Relaxed surfaces of Ir3Ru4 (R-3m)

Miller indices refer to the conventional cell with roughly a = 2.7 Å, c = 45.2 Å. A slab's termination, or an adsorbate's site, needn't be the most stable one. Unless it was free, the lattice is the bulk crystal's, which may come from another functional.

A (0001) slab with O added as an adsorbate (Ir12ORu16), relaxed in r2SCAN with the first 20 atoms held:
29
Lattice="5.4247 0 0 -2.7124 4.698 0 0 0 27.3993" pbc="T T F"
Ir 0 0 6.025
Ir 2.712 0 6.025
Ir -1.356 2.349 6.025
Ir 1.356 2.349 6.025
Ru 0 1.566 8.137
Ru 2.712 1.566 8.137
Ru -1.356 3.915 8.137
Ru 1.356 3.915 8.137
Ir 0 0 10.316
Ir 2.712 0 10.316
Ir -1.356 2.349 10.316
Ir 1.356 2.349 10.316
Ru 1.356 0.783 12.508
Ru 4.069 0.783 12.508
Ru 0 3.132 12.508
Ru 2.712 3.132 12.508
Ir 0 0 14.673
Ir 2.712 0 14.673
Ir -1.356 2.349 14.673
Ir 1.356 2.349 14.673
Ru 2.713 3.132 16.824
Ru 1.326 0.801 16.871
Ru 4.099 0.801 16.871
Ru 0 3.097 16.871
Ru 2.713 0 18.855
Ru 0 0.102 18.954
Ru -1.268 2.298 18.954
Ru 1.268 2.298 18.954
O 2.712 3.132 20.06

A (0001) slab with O added as an adsorbate (Ir12ORu16), relaxed in r2SCAN with the first 20 atoms held:
29
Lattice="5.4247 0 0 -2.7124 4.698 0 0 0 27.3993" pbc="T T F"
Ir 0 0 6.025
Ir 2.712 0 6.025
Ir -1.356 2.349 6.025
Ir 1.356 2.349 6.025
Ru 0 1.566 8.137
Ru 2.712 1.566 8.137
Ru -1.356 3.915 8.137
Ru 1.356 3.915 8.137
Ir 0 0 10.316
Ir 2.712 0 10.316
Ir -1.356 2.349 10.316
Ir 1.356 2.349 10.316
Ru 1.356 0.783 12.508
Ru 4.069 0.783 12.508
Ru 0 3.132 12.508
Ru 2.712 3.132 12.508
Ir 0 0 14.673
Ir 2.712 0 14.673
Ir -1.356 2.349 14.673
Ir 1.356 2.349 14.673
Ru 4.069 0.783 16.838
Ru 1.356 0.797 16.851
Ru 0.013 3.125 16.851
Ru 2.7 3.125 16.851
Ru 2.825 0.065 18.95
Ru 5.312 0.065 18.95
Ru 4.069 2.219 18.95
Ru 1.356 2.349 18.909
O -1.356 3.915 20.017

A (0001) slab with CO added as an adsorbate (CIr12ORu16), relaxed in r2SCAN with the first 20 atoms held:
30
Lattice="5.4247 0 0 -2.7124 4.698 0 0 0 27.3993" pbc="T T F"
Ir 0 0 6.025
Ir 2.712 0 6.025
Ir -1.356 2.349 6.025
Ir 1.356 2.349 6.025
Ru 0 1.566 8.137
Ru 2.712 1.566 8.137
Ru -1.356 3.915 8.137
Ru 1.356 3.915 8.137
Ir 0 0 10.316
Ir 2.712 0 10.316
Ir -1.356 2.349 10.316
Ir 1.356 2.349 10.316
Ru 1.356 0.783 12.508
Ru 4.069 0.783 12.508
Ru 0 3.132 12.508
Ru 2.712 3.132 12.508
Ir 0 0 14.673
Ir 2.712 0 14.673
Ir -1.356 2.349 14.673
Ir 1.356 2.349 14.673
Ru 1.365 0.788 16.853
Ru 4.061 0.788 16.853
Ru 0 3.132 16.851
Ru 2.713 3.123 16.853
Ru 2.71 0.006 18.879
Ru 1.359 2.346 18.88
Ru 4.064 2.347 18.88
Ru 5.424 0 19.018
C 2.69 4.672 20.905
O 2.673 4.653 22.054

A (0001) slab with CO added as an adsorbate (CIr12ORu16), relaxed in r2SCAN with the first 20 atoms held:
30
Lattice="5.4247 0 0 -2.7124 4.698 0 0 0 27.3993" pbc="T T F"
Ru 0 0 6.013
Ru 2.712 0 6.013
Ru -1.356 2.349 6.013
Ru 1.356 2.349 6.013
Ru 1.356 0.783 8.056
Ru 4.069 0.783 8.056
Ru 0 3.132 8.056
Ru 2.712 3.132 8.056
Ir 0 0 10.227
Ir 2.712 0 10.227
Ir -1.356 2.349 10.227
Ir 1.356 2.349 10.227
Ru 1.356 0.783 12.391
Ru 4.069 0.783 12.391
Ru 0 3.132 12.391
Ru 2.712 3.132 12.391
Ir 0 0 14.583
Ir 2.712 0 14.583
Ir -1.356 2.349 14.583
Ir 1.356 2.349 14.583
Ru 0 1.587 16.767
Ru 2.713 1.566 16.761
Ru -1.338 3.904 16.767
Ru 1.338 3.904 16.767
Ir 2.713 0 18.875
Ir -1.356 2.348 18.874
Ir 1.357 2.348 18.874
Ir -2.712 4.697 19.055
C -2.707 4.692 20.91
O -2.703 4.687 22.057

A (0001) slab with CO added as an adsorbate (CIr12ORu16), relaxed in r2SCAN with the first 20 atoms held:
30
Lattice="5.4247 0 0 -2.7124 4.698 0 0 0 27.3993" pbc="T T F"
Ir 0 0 6.025
Ir 2.712 0 6.025
Ir -1.356 2.349 6.025
Ir 1.356 2.349 6.025
Ru 0 1.566 8.137
Ru 2.712 1.566 8.137
Ru -1.356 3.915 8.137
Ru 1.356 3.915 8.137
Ir 0 0 10.316
Ir 2.712 0 10.316
Ir -1.356 2.349 10.316
Ir 1.356 2.349 10.316
Ru 1.356 0.783 12.508
Ru 4.069 0.783 12.508
Ru 0 3.132 12.508
Ru 2.712 3.132 12.508
Ir 0 0 14.673
Ir 2.712 0 14.673
Ir -1.356 2.349 14.673
Ir 1.356 2.349 14.673
Ru 1.357 0.783 16.844
Ru 4.069 0.774 16.853
Ru 0.008 3.136 16.852
Ru 2.705 3.137 16.854
Ru 4.068 2.348 18.86
Ru 1.356 2.396 18.946
Ru 0.039 4.675 18.947
Ru 2.668 4.672 18.945
C 1.368 0.783 20.33
O 1.34 0.776 21.512
